Relaxed structures from a DFT study of an As dangling bond (backed by one As, one Ga and one In) near the interface of Al2O3 on As-terminated In0.5Ga0.5As(001)

They can include metastable forms and reference structures, such as a clean host or a free molecule. Learned potentials proposed many of the starting structures, and made any amorphous part.

A reaction's end (Al58As56Ga24H5In24O81, charge +1), relaxed in r2SCAN:
248
Lattice="11.849 0 0 0 11.7451 0 -0.5169 -0.4714 31.2563" pbc="T T T"
As 8.12 8.135 0.02
As 0.921 0.714 0.209
As 7.963 2.107 0.213
As 4.144 4.707 0.195
As 10.554 4.757 0.412
H 5.25 5.716 0.451
As 0.596 6.416 0.45
As 3.408 9.309 0.618
As 9.737 9.898 0.609
In 11.794 2.693 1.6
In 5.669 2.842 1.622
Ga 2.592 11.417 1.631
Ga 8.55 0.071 1.752
In 11.682 8.536 1.835
In 5.614 8.787 1.812
Ga 2.573 5.666 1.87
Ga 9.118 5.433 2.221
As 4.06 1.255 3.019
As 10.075 1.377 3.184
As 7.265 4.223 3.241
As 7.281 10.207 3.221
As 1.381 4.099 3.308
As 4.097 7.111 3.251
As 1.336 10.059 3.316
As 10.037 7.266 3.447
Ga 2.804 2.684 4.688
Ga 8.661 2.728 4.71
Ga 2.745 8.602 4.73
In 5.623 11.643 4.668
In 11.56 11.558 4.707
In 11.668 5.641 4.78
In 5.66 5.675 4.772
Ga 8.594 8.712 4.803
As 1.391 1.252 6.141
As 7.274 1.289 6.161
As 4.114 4.142 6.2
As 9.998 4.212 6.187
As 1.394 7.149 6.203
As 7.245 7.193 6.194
As 4.095 10.116 6.157
As 10 10.125 6.227
In 11.651 2.744 7.623
Ga 2.744 5.654 7.634
Ga 8.644 5.72 7.643
Ga 2.734 11.554 7.65
In 5.723 2.737 7.706
In 11.623 8.623 7.671
In 5.676 8.674 7.684
Ga 8.638 11.591 7.658
As 4.107 1.259 9.134
As 10.033 1.295 9.081
As 1.373 4.228 9.1
As 7.296 4.266 9.124
As 4.088 7.137 9.081
As 10.003 7.167 9.123
As 1.381 10.098 9.12
As 7.296 10.136 9.129
Ga 8.697 2.788 10.539
In 11.628 -0.159 10.575
Ga 2.751 2.769 10.562
In 5.667 5.714 10.606
In 11.595 5.67 10.581
Ga 2.737 8.586 10.565
Ga 8.658 8.673 10.599
In 5.724 11.58 10.649
As 1.358 1.353 12.013
As 7.344 1.383 12.035
As 1.337 7.142 12.023
As 7.27 7.197 12.035
As 4.147 10.011 12.014
As 4.097 4.21 12.074
As 10.046 4.172 12.068
As 10.05 10.137 12.059
Ga 2.767 -0.185 13.322
Ga 8.634 5.685 13.42
Ga 8.741 -0.039 13.496
Ga 2.651 5.646 13.501
In -0.209 8.636 13.528
In -0.186 2.765 13.626
In 5.778 2.823 13.577
In 5.724 8.616 13.631
As 4.12 1.225 14.792
As 1.402 10.232 14.835
As 9.946 7.121 14.877
As 7.391 10.259 14.899
As 3.979 7.087 14.954
As 7.302 4.402 15.07
As 10.109 1.315 15.158
As 1.371 4.229 15.152
Ga 2.829 8.842 16.288
Ga 8.762 8.765 16.317
In 5.606 -0.213 16.382
Ga 2.769 2.503 16.416
Ga 8.688 2.913 16.472
In 11.512 5.777 16.484
In -0.106 -0.247 16.641
In 5.506 5.703 16.596
As 0.734 7.96 17.514
As 6.564 7.966 17.505
H 8.412 0.307 17.731
As 2.117 0.566 17.789
As 7.31 1.35 17.769
As 4.557 3.487 17.758
As 10.617 9.446 17.933
As 4.647 9.589 17.869
As 9.981 4.506 18.238
H 1.051 7.661 18.966
Al 3.015 3.985 19.429
O 9.63 -0.212 19.726
O 1.415 4.699 19.738
O 6.888 5.92 19.813
Al -0.156 3.78 19.851
Al 6.931 7.873 19.893
O 0.016 1.995 19.952
Al 8.642 5.732 19.953
Al 1.591 1.091 20.075
Al 7.486 1.771 20.188
O 6.957 9.651 20.155
O 4.551 0.399 20.288
O 8.784 7.509 20.379
Al 10.423 1.083 20.483
O 9.154 2.363 20.511
O 3.836 5.198 20.537
Al 8.353 10.697 20.494
Al 5.649 10.861 20.603
Al 4.524 2.014 20.727
O 2.757 2.534 20.651
O 6.128 2.837 20.693
Al 5.488 5.781 20.865
O 7.153 0.194 20.952
Al 2.146 5.877 21.025
O 5.472 7.549 21.077
O 1.164 -0.077 21.28
O 2.65 7.553 21.392
O 11.168 3.894 21.584
O 8.757 4.984 21.582
O 0.405 6.419 21.596
Al 9.869 8.272 21.629
O -0.28 8.925 21.82
O 9.151 9.897 21.858
Al 9.357 3.355 22.005
Al 4.157 8.358 21.988
O 4.749 10.076 21.988
O 10.52 0.773 22.265
Al 0.682 10.431 22.349
Al 6.202 3.365 22.448
O 6.256 5.167 22.397
Al 1.099 7.885 22.377
O 4.442 2.689 22.481
O 2.02 4.799 22.485
O 7.816 2.583 22.634
Al 0.219 5.012 22.622
Al 2.736 3.225 22.711
Al 7.946 5.929 22.894
O 9.31 7.187 22.957
O 1.966 9.431 23.01
Al 9.772 10.893 23.179
Al 11.437 1.884 23.318
O 1.262 2.464 23.293
Al 4.817 11.014 23.549
O 5.919 0.774 23.741
O 10.124 3.036 23.667
O 4.123 7.755 23.698
O 11.439 10.751 23.796
O 8.501 0.043 23.986
Al 7.506 1.502 23.993
O 3.557 0.553 24.096
O 1.245 7.35 24.089
O 7.12 7.084 24.221
O 6.134 3.19 24.303
O -0.363 5.196 24.312
O 6.156 10.02 24.325
Al 4.663 1.976 24.413
O 8.335 4.886 24.361
Al 2.611 8.607 24.538
O 9.091 9.451 24.515
O 3.245 3.323 24.603
Al 8.852 7.73 24.597
Al 5.42 7.222 24.758
O 3.797 10.007 24.826
Al 9.982 4.346 24.882
Al 7.74 10.457 24.907
O -0.004 1.423 24.993
Al 6.699 4.673 25.083
Al 1.554 2.415 25.197
O 5.131 5.52 25.254
Al 0.824 6.139 25.321
Al -0.098 -0.268 25.368
Al 3.051 -0.264 25.649
O 7.941 1.703 25.78
Al 3.622 4.642 25.786
O 2.484 5.917 25.931
O 9.658 6.951 25.898
O 1.392 10.763 25.91
Al 5.348 9.884 25.953
O 4.978 1.986 26.244
O 2.487 1.325 26.278
O 1.004 3.681 26.256
O 5.358 8.127 26.296
O 2.286 8.461 26.303
O 9.894 3.493 26.426
O 10.361 0.066 26.462
O 7.134 10.298 26.547
Al 9.575 1.696 26.561
Al 6.595 2.367 26.727
O 6.847 4.136 26.737
O 0.327 6.738 26.938
O 4.437 11.124 26.87
Al 10.583 7.619 27.219
O 11.207 9.291 27.223
Al 1.189 9.577 27.315
O 3.563 3.874 27.433
Al 2.195 7.011 27.449
Al 3.548 2.054 27.512
Al 1.13 3.651 27.986
Al 5.236 7.647 28.019
Al 10.687 10.857 27.961
O 3.878 6.544 28.229
O 8.564 8.474 28.158
Al 7.771 10.024 28.177
O 9.417 1.954 28.34
Al 9.725 3.734 28.258
Al 6.798 4.893 28.329
O 6.94 2.045 28.396
O 6.643 6.639 28.416
O 0.527 11.149 28.366
O 1.899 2.145 28.632
O 1.821 8.469 28.646
Al 4.803 11.233 28.627
O -0.473 4.13 28.691
O 8.514 4.958 28.727
O 1.733 5.296 28.693
O 9.103 11.127 28.689
O 10.391 6.796 28.812
O 4.742 9.173 28.786
O 4.503 1.357 28.883
Al 3.656 4.906 28.951
Al 8.523 6.907 29.002
O 6.611 11.166 28.969
Al 8.036 0.814 29.161
O 5.473 4.138 29.212
Al -0.018 5.788 29.241
O 3.036 11.062 29.217
Al 1.604 0.473 29.348
Al 3.101 9.295 29.579
Al 5.716 2.387 29.662
H 6.753 8.649 30.478
H 9.708 9.761 30.486

A reaction's end (Al58As56Ga24H5In24O81, charge +1), relaxed in r2SCAN:
248
Lattice="11.849 0 0 0 11.7451 0 -0.5169 -0.4714 31.2563" pbc="T T T"
As 7.864 2.002 0.227
As 4.111 4.717 0.189
As 0.556 6.563 0.225
As 8.304 7.781 0.203
As 9.675 9.857 0.166
As 10.619 4.814 0.311
H 5.17 5.816 0.33
As 2.002 1.654 0.409
As 3.789 9.557 0.918
In 6.229 8.822 1.448
In -0.025 2.864 1.611
In 5.666 2.951 1.596
Ga 2.431 5.794 1.646
In 11.529 8.722 1.648
Ga 8.678 11.609 1.689
Ga 9.086 5.955 1.838
Ga 2.678 11.666 1.903
As 3.86 7.645 2.613
As 10.075 1.454 3.039
As 7.39 4.46 2.978
As 4.234 1.407 3.192
As 1.214 10.23 3.216
As 1.444 4.283 3.29
As 7.363 10.259 3.288
As 10.195 7.371 3.45
Ga 8.713 2.925 4.534
Ga 2.7 8.823 4.566
In 5.756 -0.018 4.743
In 11.569 0.055 4.677
Ga 2.882 2.883 4.665
In 5.959 5.778 4.696
In 11.748 5.771 4.78
Ga 8.769 8.839 4.757
As 1.455 1.433 6.103
As 7.403 1.475 6.1
As 10.039 4.329 6.122
As 4.197 4.429 6.084
As 1.491 7.324 6.132
As 4.105 10.218 6.093
As 7.348 7.388 6.17
As 10.096 10.295 6.214
Ga 2.778 -0.055 7.594
Ga 8.719 0.011 7.632
In 5.795 2.923 7.595
In 11.685 2.881 7.591
Ga 8.703 5.829 7.605
Ga 2.822 5.863 7.6
In 5.698 8.81 7.644
In 11.716 8.777 7.625
As 4.169 1.428 9.036
As 1.437 4.383 9.029
As 10.101 1.428 9.084
As 7.35 4.389 9.097
As 4.161 7.276 9.091
As 10.072 7.303 9.059
As 1.447 10.241 9.104
As 7.344 10.278 9.069
Ga 2.795 2.901 10.503
Ga 8.739 2.902 10.527
In 11.643 5.794 10.535
Ga 8.704 8.791 10.545
In -0.171 -0.049 10.572
In 5.765 -0.02 10.579
In 5.722 5.816 10.599
Ga 2.788 8.72 10.554
As 1.415 1.476 11.982
As 7.38 1.486 12.016
As 10.095 4.294 12.038
As 1.378 7.255 11.996
As 7.332 7.308 12.007
As 4.205 10.15 11.978
As 10.09 10.232 12.038
As 4.135 4.31 12.053
Ga 2.805 -0.079 13.3
Ga 8.672 5.781 13.413
Ga 8.766 0.041 13.48
Ga 2.677 5.743 13.477
In -0.185 8.715 13.521
In -0.157 2.864 13.599
In 5.799 2.904 13.566
In 5.765 8.719 13.59
As 4.146 1.304 14.796
As 1.444 10.314 14.809
As 4.022 7.181 14.917
As 9.983 7.193 14.892
As 7.426 10.329 14.896
As 10.137 1.398 15.13
As 1.396 4.315 15.138
As 7.329 4.477 15.056
Ga 8.791 8.833 16.331
Ga 2.855 8.909 16.274
In 5.628 -0.156 16.375
Ga 2.783 2.583 16.41
Ga 8.705 2.974 16.467
In 11.527 5.821 16.513
In -0.085 -0.183 16.607
In 5.511 5.768 16.572
As 0.769 8.019 17.5
As 6.593 8 17.523
H 8.429 0.359 17.716
As 2.119 0.637 17.785
As 7.324 1.4 17.756
As 4.55 3.565 17.76
As 10.659 9.514 17.935
As 4.686 9.637 17.872
As 9.989 4.502 18.254
H 1.115 7.754 18.952
Al 2.979 3.937 19.453
O 9.548 -0.283 19.75
O 1.372 4.635 19.784
O 6.843 5.865 19.836
Al -0.193 3.706 19.892
Al 6.884 7.802 19.925
O -0.029 1.915 19.994
Al 8.603 5.671 19.979
Al 1.558 1.022 20.101
Al 7.441 1.713 20.191
O 6.898 9.563 20.23
O 4.449 0.31 20.33
O 8.751 7.445 20.392
Al 10.371 0.997 20.506
O 9.115 2.291 20.533
Al 8.281 10.629 20.539
O 3.783 5.127 20.596
Al 5.561 10.769 20.604
O 2.724 2.481 20.675
O 6.064 2.757 20.71
Al 4.472 1.92 20.778
O 7.066 0.133 20.925
Al 5.441 5.702 20.894
Al 2.084 5.802 21.082
O 5.41 7.467 21.108
O 1.141 -0.172 21.294
O 2.576 7.477 21.456
O 11.119 3.824 21.62
O 8.703 4.906 21.604
O 0.338 6.338 21.668
Al 9.819 8.199 21.653
O -0.334 8.85 21.86
O 9.1 9.822 21.887
Al 9.312 3.279 22.027
Al 4.095 8.261 22.038
O 4.678 9.979 22.014
O 10.486 0.662 22.283
O 6.209 5.077 22.423
Al 0.639 10.353 22.383
O 4.394 2.588 22.514
Al 6.154 3.275 22.468
O 1.967 4.729 22.541
Al 1.023 7.799 22.459
O 7.769 2.497 22.646
Al 2.69 3.153 22.722
Al 0.163 4.927 22.69
Al 7.894 5.841 22.928
O 9.249 7.109 22.972
O 1.892 9.337 23.091
Al 9.729 10.794 23.223
Al 11.396 1.782 23.329
O 1.215 2.38 23.283
Al 4.754 10.903 23.574
O 5.869 0.666 23.739
O 10.076 2.929 23.687
O 4.054 7.652 23.749
O 11.396 10.656 23.846
O 8.443 -0.05 23.998
Al 7.451 1.411 24.006
O 3.505 0.42 24.123
O 7.069 7.003 24.249
O 1.132 7.272 24.19
O 6.089 3.075 24.322
Al 4.606 1.856 24.419
O 8.279 4.793 24.396
O 11.407 5.103 24.379
O 6.084 9.92 24.366
O 9.032 9.38 24.541
O 3.2 3.221 24.609
Al 8.802 7.658 24.607
Al 2.532 8.493 24.619
Al 5.368 7.125 24.793
Al 9.918 4.214 24.92
O 3.726 9.885 24.887
Al 7.67 10.377 24.933
O -0.015 1.31 24.985
Al 6.635 4.56 25.107
Al 1.519 2.315 25.188
O 5.072 5.42 25.265
Al -0.128 -0.36 25.419
Al 0.704 6.055 25.439
Al 2.989 -0.387 25.696
O 7.896 1.583 25.798
Al 3.545 4.553 25.788
O 9.651 6.923 25.9
O 2.402 5.829 25.965
Al 5.285 9.775 25.999
O 1.326 10.659 26.048
O 4.933 1.816 26.238
O 0.971 3.588 26.24
O 2.445 1.219 26.262
O 5.3 8.02 26.343
O 2.197 8.34 26.402
O 10.377 0.012 26.544
O 9.822 3.38 26.469
Al 9.505 1.598 26.632
O 7.072 10.192 26.579
Al 6.535 2.232 26.729
O 6.772 4.002 26.749
O 4.343 10.964 26.956
O 0.241 6.596 27.148
Al 10.294 7.657 27.341
O 3.559 3.75 27.403
O 11.148 9.222 27.353
Al 1.133 9.448 27.443
Al 3.509 1.936 27.498
Al 2.178 6.868 27.523
Al 1.088 3.528 27.974
Al 5.192 7.514 28.061
O 8.516 8.33 28.124
Al 10.66 10.812 28.064
Al 7.723 9.907 28.21
Al 9.674 3.631 28.336
Al 6.722 4.744 28.344
O 3.85 6.405 28.253
O 6.862 1.873 28.385
O 9.357 1.858 28.408
O 6.592 6.5 28.424
O 1.867 2.023 28.575
O 11.345 4.057 28.626
O 0.481 11.045 28.582
O 1.742 5.145 28.657
O 9.021 11.047 28.659
Al 4.744 11.092 28.703
O 8.416 4.807 28.766
O 10.213 6.668 28.823
O 1.795 8.321 28.773
O 4.422 1.212 28.892
Al 3.611 4.751 28.948
O 4.694 8.985 28.908
Al -0.065 5.783 28.961
O 6.54 11.001 29.025
Al 8.392 6.755 29.059
Al 7.964 0.702 29.201
O 5.409 3.976 29.215
Al 1.648 0.389 29.423
O 3.021 10.869 29.385
Al 5.658 2.23 29.672
Al 3.08 9.098 29.707
H 10.097 0.037 30.822
H 10.793 0.314 30.907

A reaction's end (Al58As56Ga24H5In24O81, charge +1), relaxed in r2SCAN:
248
Lattice="11.849 0 0 0 11.7451 0 -0.5169 -0.4714 31.2563" pbc="T T T"
As 0.946 0.746 0.225
As 7.933 2.088 0.212
As 4.134 4.766 0.195
As 0.665 6.276 0.187
As 8.128 7.789 0.229
As 10.578 4.717 0.291
H 5.227 5.808 0.374
H 11.815 7.607 0.498
As 9.575 9.764 0.622
As 3.443 9.367 0.661
In 11.806 2.753 1.569
In 5.772 8.758 1.577
Ga 2.693 11.527 1.589
Ga 8.491 0.083 1.744
In 5.721 3.013 1.676
Ga 9.033 5.935 1.782
Ga 2.622 5.775 1.895
In 11.524 8.951 2.225
As 4.139 1.348 3.007
As 10.089 1.41 3.118
As 7.411 4.46 3.095
As 4.185 7.223 3.2
As 7.271 10.201 3.196
As 1.421 4.155 3.267
As 1.5 10.266 3.402
As 10.125 7.231 3.514
In 5.682 -0.039 4.647
Ga 8.702 2.872 4.581
In 11.598 -0.034 4.743
Ga 2.868 2.771 4.661
In 5.732 5.741 4.697
Ga 2.846 8.663 4.734
In 11.764 5.651 4.811
Ga 8.653 8.766 4.771
As 7.342 1.401 6.082
As 1.455 1.37 6.155
As 4.184 4.231 6.164
As 10.035 4.258 6.167
As 1.467 7.22 6.19
As 7.291 7.257 6.168
As 4.163 10.196 6.162
As 10.051 10.197 6.2
Ga 8.681 -0.062 7.607
In 11.685 2.823 7.637
Ga 2.814 5.728 7.618
Ga 8.685 5.781 7.615
In 11.674 8.689 7.645
Ga 2.781 11.625 7.642
In 5.776 2.798 7.661
In 5.738 8.738 7.676
As 4.158 1.333 9.114
As 10.07 1.353 9.073
As 1.426 4.309 9.088
As 7.338 4.322 9.102
As 4.146 7.204 9.077
As 10.048 7.23 9.095
As 1.423 10.163 9.105
As 7.351 10.22 9.101
Ga 2.789 2.832 10.546
Ga 8.729 2.845 10.527
In 5.763 -0.105 10.627
In 11.661 -0.108 10.565
In 11.63 5.735 10.566
In 5.711 5.762 10.595
Ga 2.777 8.645 10.552
Ga 8.701 8.737 10.573
As 1.392 1.409 11.996
As 7.376 1.436 12.027
As 1.371 7.201 12.012
As 7.313 7.254 12.015
As 4.185 10.071 11.999
As 10.079 4.23 12.052
As 4.131 4.265 12.066
As 10.086 10.186 12.053
Ga 2.793 -0.137 13.308
Ga 8.662 5.734 13.412
Ga 8.764 0.002 13.489
Ga 2.674 5.694 13.49
In -0.184 8.676 13.526
In -0.164 2.812 13.611
In 5.799 2.864 13.57
In 5.753 8.659 13.611
As 4.138 1.267 14.789
As 1.431 10.273 14.825
As 4.007 7.132 14.94
As 9.973 7.157 14.881
As 7.416 10.293 14.894
As 10.13 1.358 15.146
As 1.389 4.272 15.144
As 7.322 4.443 15.061
Ga 8.782 8.799 16.321
Ga 2.846 8.874 16.281
In 5.619 -0.187 16.369
Ga 2.777 2.54 16.409
Ga 8.7 2.945 16.465
In 11.524 5.799 16.497
In -0.092 -0.217 16.623
In 5.514 5.733 16.585
As 0.756 7.988 17.509
As 6.58 7.986 17.508
H 8.418 0.335 17.717
As 2.12 0.601 17.784
As 7.316 1.377 17.752
As 4.549 3.526 17.764
As 10.642 9.478 17.933
As 4.668 9.616 17.867
As 9.98 4.513 18.244
H 1.085 7.705 18.962
Al 2.984 3.97 19.436
O 9.585 -0.239 19.727
O 1.382 4.676 19.761
O 6.853 5.898 19.822
Al -0.186 3.754 19.875
Al 6.896 7.844 19.903
O -0.015 1.966 19.966
Al 8.611 5.707 19.959
Al 1.565 1.065 20.079
Al 7.458 1.748 20.177
O 6.919 9.614 20.186
O 4.496 0.364 20.302
O 8.755 7.483 20.381
Al 10.389 1.05 20.483
O 9.127 2.337 20.513
Al 8.31 10.67 20.501
O 3.796 5.168 20.568
Al 5.6 10.824 20.599
Al 4.492 1.981 20.733
O 2.728 2.516 20.658
O 6.094 2.805 20.691
O 7.106 0.171 20.93
Al 5.451 5.749 20.875
Al 2.1 5.841 21.055
O 5.425 7.516 21.084
O 1.14 -0.119 21.274
O 2.594 7.517 21.42
O 11.138 3.861 21.611
O 8.723 4.951 21.588
O 0.354 6.38 21.636
Al 9.833 8.243 21.632
O -0.319 8.893 21.828
O 9.117 9.869 21.859
Al 9.327 3.323 22.01
Al 4.109 8.319 22.002
O 4.705 10.035 21.996
O 10.492 0.732 22.264
Al 6.17 3.325 22.445
O 6.224 5.128 22.404
Al 1.041 7.846 22.413
Al 0.648 10.397 22.351
O 4.411 2.648 22.482
O 1.978 4.767 22.517
O 7.787 2.55 22.634
Al 2.704 3.19 22.701
Al 0.177 4.978 22.671
Al 7.911 5.893 22.902
O 9.272 7.156 22.959
O 1.917 9.389 23.035
Al 9.739 10.858 23.183
Al 11.408 1.842 23.316
O 1.236 2.413 23.279
Al 4.779 10.969 23.554
O 5.886 0.731 23.725
O 10.089 2.988 23.678
O 4.069 7.71 23.712
O 11.405 10.715 23.802
O 8.467 0.013 23.985
Al 7.468 1.469 23.994
O 3.524 0.496 24.104
O 1.153 7.326 24.142
O 7.078 7.056 24.216
O 6.105 3.14 24.3
O 6.12 9.99 24.343
Al 4.631 1.926 24.407
O 8.295 4.854 24.376
O 11.424 5.165 24.364
O 9.056 9.43 24.506
O 3.217 3.272 24.594
Al 8.81 7.711 24.587
Al 2.554 8.564 24.561
Al 5.377 7.179 24.759
O 3.756 9.949 24.848
Al 9.93 4.279 24.901
Al 7.707 10.432 24.913
O -0.021 1.376 24.986
Al 6.647 4.628 25.079
Al 1.539 2.357 25.179
O 5.078 5.477 25.241
Al -0.128 -0.308 25.377
Al 0.73 6.128 25.402
Al 3.018 -0.319 25.662
O 7.907 1.65 25.786
Al 3.556 4.607 25.771
O 2.416 5.888 25.948
O 9.618 6.984 25.913
O 1.352 10.71 25.933
Al 5.318 9.834 25.964
O 4.959 1.911 26.232
O 1.003 3.63 26.233
O 2.463 1.273 26.276
O 5.326 8.079 26.303
O 2.208 8.402 26.324
O 10.341 0.042 26.484
O 9.833 3.447 26.451
Al 9.533 1.661 26.583
O 7.124 10.229 26.56
Al 6.562 2.316 26.73
O 6.794 4.088 26.728
O 4.416 11.074 26.879
O 0.244 6.652 27.112
Al 10.317 7.708 27.33
O 11.152 9.276 27.29
O 3.571 3.82 27.401
Al 1.144 9.532 27.354
Al 3.541 2.003 27.497
Al 2.212 6.97 27.48
Al 1.128 3.585 27.961
Al 5.222 7.612 28.034
Al 10.676 10.869 28.002
O 3.876 6.501 28.228
O 8.555 8.413 28.196
Al 7.757 9.985 28.194
Al 9.695 3.681 28.32
Al 6.752 4.838 28.318
O 9.405 1.894 28.369
O 6.924 1.998 28.395
O 6.621 6.593 28.419
O 0.519 11.12 28.391
O 1.903 2.103 28.625
O 11.37 4.111 28.588
O 1.767 5.218 28.632
Al 4.787 11.188 28.635
O 8.449 4.885 28.749
O 1.815 8.425 28.673
O 9.086 11.076 28.727
O 10.265 6.751 28.846
O 4.73 9.132 28.8
O 4.49 1.311 28.876
Al 3.636 4.849 28.928
Al -0.031 5.831 28.887
O 6.596 11.119 28.98
Al 8.427 6.825 29.096
Al 8.018 0.775 29.184
O 5.436 4.082 29.207
O 3.024 11.023 29.217
Al 1.608 0.445 29.361
Al 3.089 9.264 29.606
Al 5.698 2.336 29.664
H 9.711 9.396 30.523

A reaction's end (Al58As56Ga24H5In24O81, charge +1), relaxed in r2SCAN:
248
Lattice="11.849 0 0 0 11.7451 0 -0.5169 -0.4714 31.2563" pbc="T T T"
As 8.052 8.136 0.024
As 0.91 0.712 0.208
As 7.961 2.122 0.225
As 4.139 4.7 0.194
As 10.577 4.737 0.43
H 5.252 5.707 0.435
As 0.598 6.417 0.468
As 3.39 9.321 0.609
As 9.684 9.878 0.609
H 8.549 7.187 1.112
In 11.819 2.69 1.608
In 5.674 2.845 1.635
Ga 2.583 11.419 1.623
In 5.668 8.829 1.657
Ga 8.542 0.08 1.764
Ga 2.598 5.681 1.88
In 11.658 8.532 1.852
Ga 9.172 5.399 2.269
As 4.067 1.246 3.018
As 10.088 1.375 3.184
As 4.156 7.15 3.193
As 7.284 10.19 3.207
As 1.411 4.098 3.309
As 7.278 4.221 3.255
As 1.338 10.058 3.311
As 10.085 7.241 3.507
Ga 2.825 2.68 4.691
Ga 8.672 2.72 4.715
Ga 2.779 8.599 4.697
In 5.637 11.63 4.659
In 11.571 11.556 4.711
In 11.72 5.617 4.818
In 5.661 5.696 4.755
Ga 8.604 8.704 4.805
As 1.404 1.252 6.142
As 7.284 1.279 6.16
As 4.134 4.149 6.194
As 10.012 4.201 6.194
As 1.439 7.156 6.203
As 7.255 7.189 6.197
As 4.106 10.112 6.15
As 10.011 10.121 6.227
In 11.665 2.735 7.631
Ga 2.769 5.653 7.639
Ga 8.658 5.717 7.643
Ga 2.747 11.55 7.646
In 5.738 2.737 7.699
In 11.644 8.618 7.662
In 5.686 8.672 7.682
Ga 8.649 11.586 7.659
As 4.121 1.258 9.129
As 10.044 1.288 9.086
As 1.387 4.227 9.099
As 7.31 4.261 9.124
As 4.106 7.135 9.089
As 10.021 7.165 9.118
As 1.394 10.095 9.119
As 7.306 10.132 9.129
Ga 8.709 2.783 10.54
Ga 2.762 2.766 10.56
In 5.683 5.707 10.608
In 11.607 5.667 10.58
Ga 2.748 8.583 10.566
Ga 8.672 8.668 10.595
In 5.734 11.578 10.646
In 11.641 11.579 10.576
As 1.368 1.35 12.012
As 7.353 1.38 12.036
As 1.347 7.139 12.024
As 7.285 7.194 12.035
As 4.158 10.01 12.014
As 4.107 4.207 12.075
As 10.057 4.169 12.068
As 10.06 10.133 12.06
Ga 2.776 -0.188 13.322
Ga 8.645 5.681 13.421
Ga 8.75 -0.043 13.496
Ga 2.659 5.642 13.501
In -0.201 8.632 13.529
In -0.178 2.76 13.625
In 5.785 2.819 13.578
In 5.734 8.612 13.629
As 4.125 1.223 14.794
As 1.409 10.23 14.836
As 9.954 7.118 14.879
As 7.4 10.254 14.899
As 3.989 7.084 14.954
As 7.307 4.399 15.069
As 10.115 1.312 15.159
As 1.377 4.225 15.153
Ga 2.836 8.839 16.286
Ga 8.77 8.761 16.32
In 5.612 -0.219 16.378
Ga 2.772 2.498 16.418
Ga 8.692 2.911 16.472
In 11.518 5.772 16.486
In -0.102 -0.252 16.642
In 5.512 5.7 16.598
As 0.741 7.958 17.513
As 6.569 7.964 17.506
H 8.411 0.307 17.734
As 2.119 0.564 17.794
As 7.309 1.35 17.766
As 4.556 3.485 17.763
As 10.624 9.442 17.938
As 4.652 9.589 17.869
As 9.977 4.507 18.237
H 1.06 7.662 18.965
Al 3.008 3.984 19.429
O 9.621 -0.218 19.726
O 1.408 4.696 19.736
Al -0.163 3.775 19.847
O 6.882 5.918 19.814
Al 6.925 7.872 19.896
O 0.009 1.989 19.953
Al 8.637 5.732 19.955
Al 1.583 1.085 20.079
Al 7.476 1.769 20.185
O 6.949 9.648 20.161
O 4.54 0.397 20.292
O 8.777 7.509 20.386
Al 10.413 1.078 20.481
O 9.145 2.36 20.507
O 3.828 5.197 20.539
Al 8.344 10.695 20.498
Al 5.639 10.859 20.604
Al 4.517 2.013 20.726
O 2.747 2.535 20.658
O 6.119 2.837 20.691
Al 5.481 5.779 20.865
O 7.142 0.194 20.95
Al 2.137 5.878 21.023
O 5.465 7.547 21.077
O 1.158 -0.082 21.287
O 2.643 7.553 21.395
O 11.157 3.892 21.577
O 8.752 4.986 21.586
O 0.394 6.422 21.587
Al 9.861 8.273 21.636
O -0.291 8.925 21.831
O 9.142 9.898 21.863
Al 9.347 3.353 21.998
Al 4.152 8.354 21.99
O 4.739 10.074 21.99
O 10.512 0.767 22.263
Al 6.193 3.365 22.445
O 6.25 5.166 22.397
Al 1.091 7.881 22.38
Al 0.669 10.431 22.358
O 4.434 2.689 22.48
O 2.003 4.795 22.481
O 7.807 2.584 22.63
Al 0.202 5.016 22.611
Al 2.724 3.221 22.698
Al 7.94 5.933 22.897
O 9.307 7.191 22.968
O 1.949 9.426 23.023
Al 9.758 10.892 23.188
Al 11.428 1.877 23.316
O 1.254 2.457 23.291
Al 4.804 11.012 23.551
O 5.907 0.773 23.743
O 10.112 3.026 23.659
O 4.118 7.754 23.7
O 11.427 10.759 23.804
O 8.489 0.052 23.987
Al 7.491 1.509 23.995
O 3.544 0.553 24.095
O 1.25 7.323 24.084
O 7.112 7.092 24.214
O 6.13 3.186 24.301
O -0.381 5.192 24.302
O 6.144 10.023 24.332
Al 4.65 1.977 24.411
O 8.331 4.889 24.363
Al 2.603 8.597 24.54
O 9.074 9.465 24.517
O 3.237 3.328 24.598
Al 8.833 7.744 24.601
Al 5.415 7.223 24.761
O 3.782 10.007 24.829
Al 9.973 4.329 24.872
Al 7.724 10.472 24.916
O -0.02 1.437 25.001
Al 6.698 4.665 25.084
Al 1.544 2.429 25.19
O 5.137 5.518 25.254
Al 0.846 6.091 25.308
Al -0.111 -0.255 25.376
Al 3.034 -0.259 25.649
O 7.924 1.698 25.787
Al 3.63 4.64 25.785
O 2.507 5.927 25.929
O 9.605 6.983 25.932
O 1.375 10.774 25.92
Al 5.33 9.889 25.958
O 4.96 1.995 26.244
O 0.999 3.719 26.235
O 2.47 1.337 26.27
O 5.347 8.131 26.297
O 2.265 8.469 26.302
O 9.886 3.49 26.422
O 10.343 0.064 26.464
Al 9.557 1.694 26.567
O 7.113 10.319 26.556
Al 6.578 2.361 26.735
O 6.844 4.126 26.735
O 0.333 6.717 26.907
O 4.419 11.135 26.87
Al 10.627 7.586 27.197
O 11.182 9.278 27.232
Al 1.17 9.585 27.319
O 3.542 3.88 27.436
Al 2.191 7.016 27.445
Al 3.526 2.061 27.513
Al 1.118 3.672 27.974
Al 5.234 7.652 28.024
Al 10.653 10.848 27.964
O 3.867 6.554 28.236
Al 7.714 10.069 28.203
O 9.4 1.968 28.343
Al 9.713 3.741 28.254
Al 6.785 4.878 28.327
O 8.436 8.515 28.292
O 6.92 2.062 28.409
O 6.627 6.618 28.393
O 0.493 11.146 28.367
O 1.868 2.152 28.617
O 1.801 8.468 28.641
Al 4.773 11.248 28.629
O 11.362 4.142 28.683
O 8.499 4.957 28.736
O 1.715 5.309 28.694
O 9.074 11.152 28.692
O 10.371 6.807 28.797
O 4.732 9.18 28.786
O 4.475 1.369 28.887
Al 3.644 4.915 28.954
Al 8.485 6.904 28.997
O 6.572 11.205 28.991
Al 8.025 0.844 29.177
O 5.452 4.142 29.212
O 3.006 11.064 29.199
Al 1.574 0.478 29.34
Al -0.04 5.789 29.27
Al 3.084 9.296 29.571
Al 5.689 2.393 29.674
H 9.643 9.669 30.466
